Relaxed structures from a DFT study of gaseous Al(EtCp); name: (ethylcyclopentadienyl)aluminium

They can include metastable forms and fragments. An ion may have rearranged or come apart. Learned potentials proposed many of the starting structures.

The neutral form of Al(EtCp) (1 Al, 7 C and 9 H atoms, singlet), relaxed in ωB97X-D3(BJ):
17
pbc="F F F"
Al -0.774 -1.065 -1.673
C -1.066 -0.361 0.514
C 0.025 0.376 -0.022
C 1.455 0.366 0.459
C 1.904 -0.957 1.078
C -0.486 1.16 -1.093
C -1.881 0.92 -1.206
C -2.24 -0.023 -0.213
H -1.015 -1.073 1.338
H 2.112 0.626 -0.387
H 1.578 1.177 1.198
H 1.798 -1.788 0.362
H 2.96 -0.906 1.387
H 1.311 -1.206 1.972
H 0.104 1.828 -1.722
H -2.55 1.362 -1.945
H -3.236 -0.435 -0.047

The cation of Al(EtCp) (1 Al, 7 C and 9 H atoms, charge +1, doublet), relaxed in ωB97X-D3(BJ):
17
pbc="F F F"
Al -0.811 -0.994 -1.415
C -1.103 -0.296 0.568
C 0.027 0.387 0.003
C 1.438 0.387 0.532
C 1.933 -0.986 0.988
C -0.448 1.086 -1.157
C -1.858 0.861 -1.286
C -2.263 0.009 -0.218
H -1.088 -0.926 1.458
H 2.103 0.803 -0.24
H 1.466 1.097 1.375
H 1.938 -1.711 0.154
H 2.963 -0.917 1.366
H 1.314 -1.399 1.799
H 0.166 1.699 -1.82
H -2.503 1.262 -2.07
H -3.274 -0.36 -0.036
